Relaxed structures from a DFT study of O on N's site next to a vacancy of B in BN (P63/mmc); at the measured lattice

They can include metastable forms, forms that only their symmetry keeps from distorting, and reference structures, such as a clean host or a free molecule. Many lattices were held, and may come from another functional. Learned potentials proposed many of the starting structures, and made any amorphous part.

A supercell with the defect (83 B, 83 N and 1 O atoms, charge -2), relaxed in r2SCAN:
167
Lattice="-8.764 6.5056 -6.661 -8.764 6.5056 6.661 8.764 6.5056 -6.661" pbc="T T T"
B -2.46 14.478 -11.304
N -1.24 13.927 -10.798
B -1.242 13.741 -9.16
N -1.243 12.269 -8.718
B -2.475 11.575 -8.553
B -0.012 11.574 -8.555
N -2.516 14.462 -8.637
N -3.747 12.288 -8.497
B -3.738 13.746 -8.49
B -3.742 9.399 -8.378
B -1.244 9.398 -8.411
B 1.252 9.401 -8.377
N -4.998 10.12 -8.371
N -2.494 10.118 -8.427
N 0.005 10.119 -8.42
N 2.507 10.123 -8.369
B -4.99 11.57 -8.402
N -6.251 12.288 -8.356
B -6.25 9.394 -8.323
B 3.758 9.401 -8.329
B -6.253 13.739 -8.327
N -5.004 14.459 -8.337
B -5.011 15.907 -8.287
N -6.258 16.629 -8.175
N -8.602 18 -5.849
B -7.534 5.757 -5.272
B -8.734 16.668 -5.342
N -10.022 15.954 -5.167
B -10.023 14.502 -5.074
O 6.158 5.01 -4.98
N -6.261 5.06 -4.997
N -3.761 5.059 -4.966
N -1.259 5.058 -4.999
N 1.242 5.058 -4.998
N 3.74 5.058 -4.975
B -5.024 5.78 -4.97
B -2.514 5.781 -4.987
B -0.008 5.781 -4.998
B 2.496 5.782 -4.977
N -7.563 7.209 -4.997
N -5.029 7.228 -5
N -2.515 7.227 -4.992
N -0.004 7.227 -4.993
N 2.511 7.226 -4.969
B -6.306 7.935 -4.997
B -3.777 7.948 -4.997
B -1.26 7.949 -4.991
B 1.255 7.949 -4.981
N -8.772 9.413 -4.996
N -6.279 9.392 -4.994
N -3.768 9.394 -4.997
N -1.259 9.393 -4.991
N 1.25 9.393 -4.98
N 3.761 9.389 -4.966
B -10.021 10.133 -4.991
B -7.529 10.125 -5.026
B -5.027 10.113 -4.997
B -2.514 10.116 -4.994
B -0.005 10.117 -4.987
B 2.507 10.111 -4.98
N -10.023 11.585 -5.036
N -7.522 11.579 -5.031
N -5.019 11.562 -5.001
N -2.512 11.56 -4.997
N -0.006 11.56 -5.001
B -8.774 12.31 -5.035
B -6.269 12.294 -5.003
B -3.765 12.284 -4.997
B -1.258 12.283 -4.999
N -6.266 13.739 -4.976
N -3.762 13.729 -4.991
N -1.259 13.728 -4.998
N -8.776 13.758 -5.037
B -7.519 14.475 -4.994
B -5.013 14.457 -4.979
B -2.509 14.451 -4.998
N -7.514 15.909 -5.015
N -5.008 15.901 -4.969
B -6.263 16.63 -5.005
B 5.012 5.762 -4.911
B 3.784 7.936 -4.923
N 5.042 7.212 -4.82
B -8.805 7.961 -4.719
N -8.736 7.958 -1.985
B -6.264 5.067 -1.753
N -7.507 5.783 -1.843
B -7.516 7.238 -1.848
B -11.268 9.375 -1.822
B -8.753 9.375 -1.835
N -10.01 10.113 -1.815
N -3.751 3.616 -1.663
B -3.752 5.062 -1.681
B -1.244 5.057 -1.658
B 1.262 5.057 -1.669
N -5.002 5.786 -1.704
N -2.497 5.784 -1.673
N 0.008 5.781 -1.665
B -5.001 7.234 -1.688
B -2.492 7.233 -1.656
N -6.249 7.954 -1.71
B -6.25 9.398 -1.685
N -12.517 10.118 -1.675
N -7.502 10.119 -1.703
B -12.518 11.56 -1.667
B -10.011 11.55 -1.735
B -7.505 11.559 -1.682
N -11.261 12.283 -1.7
N -8.758 12.284 -1.7
N -6.253 12.289 -1.65
B -11.26 13.729 -1.699
B -8.759 13.729 -1.696
B -6.255 13.735 -1.655
N -12.509 14.456 -1.686
N -10.008 14.453 -1.711
N -7.508 14.456 -1.681
B -2.498 2.887 -1.623
B 0.007 2.879 -1.591
N -1.245 3.613 -1.631
N 1.26 3.612 -1.649
B 0.008 7.231 -1.643
N -3.746 7.956 -1.648
N -1.244 7.952 -1.632
N 1.257 7.952 -1.628
B -3.738 9.407 -1.596
N -4.997 10.124 -1.63
B -4.995 11.57 -1.618
N -13.765 12.29 -1.627
N -3.75 12.294 -1.567
B -13.765 13.733 -1.645
B -3.748 13.737 -1.588
N -15.014 14.459 -1.628
N -5.005 14.461 -1.638
N -2.5 14.459 -1.577
B -1.228 9.408 -1.492
B 1.24 9.407 -1.496
N -2.495 10.126 -1.494
B -15.034 11.579 -1.494
B -2.478 11.584 -1.44
B -1.248 13.717 -1.441
N 0.003 10.105 -1.342
N -1.262 12.303 -1.276
B 0.013 11.572 -0.828
N -3.76 5.068 1.632
B -5.014 5.781 1.648
B -2.508 5.8 1.628
N -5.018 7.227 1.645
N -2.508 7.25 1.623
B -3.767 7.955 1.631
N -3.772 9.396 1.636
B -2.528 10.147 1.59
N -2.507 2.902 1.686
B -3.751 3.615 1.657
N -6.264 5.053 1.663
B -7.519 5.775 1.663
N -7.521 7.222 1.655
B -8.773 7.945 1.653
B -6.272 7.947 1.652
N -11.273 9.393 1.668
N -8.773 9.392 1.653
N -6.273 9.393 1.655
B -12.525 10.118 1.684
B -10.024 10.116 1.659
B -7.523 10.117 1.656
B -5.022 10.119 1.659
B -7.503 7.215 5.175
N -8.759 7.952 5.168
N -7.49 5.8 5.318
